Relaxed structures: R-3m Th3N4(0001) on Fm-3m CaS(100)

6 cells of Th3N4(0001) on 5 of CaS(100), with [1-210] along [011]; the film is strained by +3.8% and −0.1% in the plane and −1.8% along its normal. The learned potential PET-MAD placed the film on the substrate, for up to three pairs of terminations. DFT then relaxed up to 6 Å on each side of the interface, with the rest of the substrate held and the rest of the film rigid, and the same atoms of each slab alone.

The interface (35 Ca, 48 N, 35 S and 36 Th atoms), relaxed in r2SCAN+rVV10:
154
Lattice="4.0193 0 0 0 20.0965 0 0 0 50.4" pbc="T T F"
S 2.013 2.008 7.364
Ca 0.003 4.017 7.445
S 2.013 6.027 7.364
Ca 0.003 8.036 7.445
S 2.013 10.046 7.364
Ca 0.003 12.055 7.445
S 2.013 14.066 7.364
Ca 0.003 16.074 7.445
S 2.013 18.085 7.364
Ca 0.003 20.094 7.445
S 0.001 -0.001 10.238
Ca 2.012 2.009 10.204
S 0.001 4.019 10.238
Ca 2.012 6.028 10.204
S 0.001 8.038 10.238
Ca 2.012 10.048 10.204
S 0.001 12.057 10.238
Ca 2.012 14.067 10.204
S 0.001 16.076 10.238
Ca 2.012 18.086 10.204
Ca 0 0 13.061
S 2.01 2.01 13.061
Ca 0 4.019 13.061
S 2.01 6.029 13.061
Ca 0 8.039 13.061
S 2.01 10.048 13.061
Ca 0 12.058 13.061
S 2.01 14.068 13.061
Ca 0 16.077 13.061
S 2.01 18.087 13.061
S 0 0 15.903
Ca 2.01 2.01 15.903
S 0 4.019 15.903
Ca 2.01 6.029 15.903
S 0 8.039 15.903
Ca 2.01 10.048 15.903
S 0 12.058 15.903
Ca 2.01 14.068 15.903
S 0 16.077 15.903
Ca 2.01 18.087 15.903
Ca 0 0 18.745
S 2.01 2.01 18.745
Ca 0 4.019 18.745
S 2.01 6.029 18.745
Ca 0 8.039 18.745
S 2.01 10.048 18.745
Ca 0 12.058 18.745
S 2.01 14.068 18.745
Ca 0 16.077 18.745
S 2.01 18.087 18.745
S 4.019 0.034 21.54
Ca 1.99 2.022 21.535
S 4.001 4.017 21.54
Ca 1.995 5.997 21.535
S 4.008 8.002 21.548
Ca 2.008 10.015 21.593
S 0.019 16.083 21.626
Ca 2.029 18.128 21.55
S 0.008 12.055 21.676
Ca 2.02 14.075 21.704
S 1.907 2.067 24.348
Ca 3.864 7.864 24.347
S 2.122 18.264 24.31
Ca 3.931 0.143 24.38
Ca 0.043 3.994 24.369
S 1.998 5.914 24.367
S 1.999 9.838 24.402
Ca 0.195 11.887 24.542
Ca 0.105 16.342 24.454
S 1.965 14.122 24.738
N 0.573 17.323 26.807
N 3.227 0.665 26.874
N 0.594 4.168 26.859
N 3.22 7.676 26.878
N 0.676 11.109 26.938
Th 1.173 1.875 27.329
Th 2.638 5.39 27.316
Th 1.165 8.819 27.368
Th 2.659 18.484 27.368
Th 2.732 11.959 27.723
Th 0.959 15.251 27.688
N 2.978 14.199 27.842
N 2.654 3.073 29.208
N 1.148 6.48 29.176
N 2.675 9.856 29.203
N 2.676 16.74 29.23
N 1.085 19.842 29.236
N 0.924 13.041 29.524
Th 2.882 0.872 30.381
Th 0.911 4.208 30.381
Th 2.873 7.584 30.402
Th 2.877 14.251 30.461
Th 0.875 17.697 30.471
Th 0.847 10.967 30.561
N 0.863 2.027 31.6
N 2.872 5.377 31.6
N 0.863 8.726 31.6
N 2.872 12.075 31.6
N 0.863 15.425 31.6
N 2.872 18.774 31.6
Th 2.883 3.195 33.429
Th 0.873 6.545 33.429
Th 2.883 9.894 33.429
Th 0.873 13.243 33.429
Th 2.883 16.593 33.429
Th 0.873 19.942 33.429
N 2.879 0.914 33.964
N 0.869 4.263 33.964
N 2.879 7.612 33.964
N 0.869 10.962 33.964
N 2.879 14.311 33.964
N 0.869 17.66 33.964
N 2.883 3.158 35.853
N 0.873 6.507 35.853
N 2.883 9.857 35.853
N 0.873 13.206 35.853
N 2.883 16.555 35.853
N 0.873 19.905 35.853
Th 2.881 0.878 36.39
Th 0.872 4.228 36.39
Th 2.881 7.577 36.39
Th 0.872 10.927 36.39
Th 2.881 14.276 36.39
Th 0.872 17.625 36.39
N 0.871 2.04 38.218
N 2.881 5.389 38.218
N 0.871 8.739 38.218
N 2.881 12.088 38.218
N 0.871 15.438 38.218
N 2.881 18.787 38.218
Th 2.884 3.267 39.392
Th 0.875 6.616 39.392
Th 2.884 9.966 39.392
Th 0.875 13.315 39.392
Th 2.884 16.664 39.392
Th 0.875 20.014 39.392
N 2.881 0.925 40.538
N 0.871 4.274 40.538
N 2.881 7.624 40.538
N 0.871 10.973 40.538
N 2.881 14.322 40.538
N 0.871 17.672 40.538
Th 0.878 2.531 42.428
Th 2.888 5.88 42.428
Th 0.878 9.23 42.428
Th 2.888 12.579 42.428
Th 0.878 15.929 42.428
Th 2.888 19.278 42.428
N 0.873 0.204 42.932
N 2.883 3.554 42.932
N 0.873 6.903 42.932
N 2.883 10.253 42.932
N 0.873 13.602 42.932
N 2.883 16.951 42.932

The strained slab of R-3m Th3N4(0001) alone (48 N and 36 Th atoms), relaxed in r2SCAN+rVV10:
84
Lattice="4.0193 0 0 0 20.0965 0 0 0 30.24" pbc="T T F"
N 2.929 0.736 7.21
N 0.919 4.085 7.209
N 2.929 7.434 7.209
N 0.919 10.784 7.209
N 2.928 14.133 7.209
N 0.919 17.483 7.209
Th 0.918 1.801 7.694
Th 2.928 5.151 7.694
Th 0.919 8.5 7.694
Th 2.928 11.85 7.694
Th 0.918 15.199 7.694
Th 2.928 18.548 7.694
N 2.93 3.099 9.492
N 0.92 6.449 9.492
N 2.929 9.798 9.492
N 0.92 13.148 9.492
N 2.93 16.497 9.492
N 0.92 19.846 9.492
Th 2.932 0.852 10.639
Th 0.922 4.202 10.639
Th 2.932 7.551 10.639
Th 0.922 10.9 10.639
Th 2.932 14.25 10.639
Th 0.922 17.599 10.639
N 0.917 2.01 11.803
N 2.927 5.359 11.803
N 0.917 8.708 11.803
N 2.927 12.058 11.803
N 0.917 15.407 11.803
N 2.927 18.757 11.803
Th 2.938 3.178 13.632
Th 0.928 6.527 13.632
Th 2.938 9.877 13.632
Th 0.928 13.226 13.632
Th 2.938 16.575 13.632
Th 0.928 19.925 13.632
N 2.934 0.896 14.167
N 0.924 4.245 14.167
N 2.934 7.595 14.167
N 0.924 10.944 14.167
N 2.934 14.294 14.167
N 0.924 17.643 14.167
N 2.938 3.14 16.056
N 0.928 6.49 16.056
N 2.938 9.839 16.056
N 0.928 13.188 16.056
N 2.938 16.538 16.056
N 0.928 19.887 16.056
Th 2.936 0.861 16.592
Th 0.926 4.21 16.592
Th 2.936 7.56 16.592
Th 0.926 10.909 16.592
Th 2.936 14.258 16.592
Th 0.926 17.608 16.592
N 0.926 2.022 18.421
N 2.936 5.372 18.421
N 0.926 8.721 18.421
N 2.936 12.071 18.421
N 0.926 15.42 18.421
N 2.936 18.77 18.421
Th 2.939 3.249 19.595
Th 0.93 6.599 19.595
Th 2.939 9.948 19.595
Th 0.93 13.297 19.595
Th 2.939 16.647 19.595
Th 0.93 19.996 19.595
N 2.936 0.907 20.74
N 0.926 4.257 20.74
N 2.936 7.606 20.74
N 0.926 10.956 20.74
N 2.936 14.305 20.74
N 0.926 17.654 20.74
Th 0.933 2.514 22.631
Th 2.942 5.863 22.631
Th 0.933 9.212 22.631
Th 2.942 12.562 22.631
Th 0.933 15.911 22.631
Th 2.942 19.261 22.631
N 0.928 0.187 23.135
N 2.938 3.536 23.135
N 0.928 6.886 23.135
N 2.938 10.235 23.135
N 0.928 13.585 23.135
N 2.938 16.934 23.135
